Crystal record: MgAg2GeSe4 (Aem2)

MgAg2GeSe4 was built from MgCu2GeSe4 (I-42m; itself a constructed crystal) by replacing Cu by Ag, then rearranging the Ag and Ge atoms into a pattern of space group Aem2.

How was it computed?
We optimised the atoms and lattice with plane-wave r2SCAN in VASP, keeping the symmetry. For comparison we relaxed it with PBEsol (VASP) and the machine-learned potential MACE-MPA-0.

Computing times, on virtual CPUs of a shared Intel Xeon server
Method | k-points | One run
r2SCAN (VASP) | 5×5×4 | 4 min on 16 CPUs
PBEsol (VASP) | 5×5×4 | 3.7 min on 6 CPUs
revM11 (VASP) | 3×3×2 | 16 min on 16 CPUs
HSE06 (VASP) | 3×3×2 | 15 min on 16 CPUs
MACE-MPA-0 | n/a | under 1 s on 1 CPU
One run is the wall time to compute the 16-atom cell from scratch, at fixed geometry with those k-points, plus any analysis of its bands, orbitals and charges, which differs between methods.

Where are the atoms?
data_MgAg2GeSe4
_symmetry_space_group_name_H-M 'Aem2'
_symmetry_Int_Tables_number 39
_cell_length_a 8.361
_cell_length_b 8.429
_cell_length_c 11.877
_cell_angle_alpha 90
_cell_angle_beta 90
_cell_angle_gamma 90
loop_
_atom_site_label
_atom_site_fract_x
_atom_site_fract_y
_atom_site_fract_z
Mg1 0.2455 0.25 0.749
Ag1 0.5 0 0.0151
Ge1 0 0 0.487
Ag2 0.2363 0.25 0.2503
Se1 0.237 0.0035 0.8783
Se2 0.5009 0.25 0.1395
Se3 0.0058 0.25 0.6025

Mg has 4 Se at 2.49 to 2.65 Å; Ag has 4 Se at 2.57 to 2.73 Å; Ge has 4 Se at 2.37 to 2.52 Å.

What is known of its stability?
At 0 K, MACE-MPA-0 finds it unstable, with imaginary vibration at the zone centre (down to 40i cm⁻¹). In r2SCAN another ordering, of space group C2, lies 94 meV/atom lower.

What does the calculation predict?
Formation energy (eV/atom): r2SCAN gives −0.456, PBEsol gives −0.345, MACE-MPA-0 gives −0.394
Volume per atom (Å³): r2SCAN gives 26.16, PBEsol gives 25.50, MACE-MPA-0 gives 27.19

It has no band gap in r2SCAN.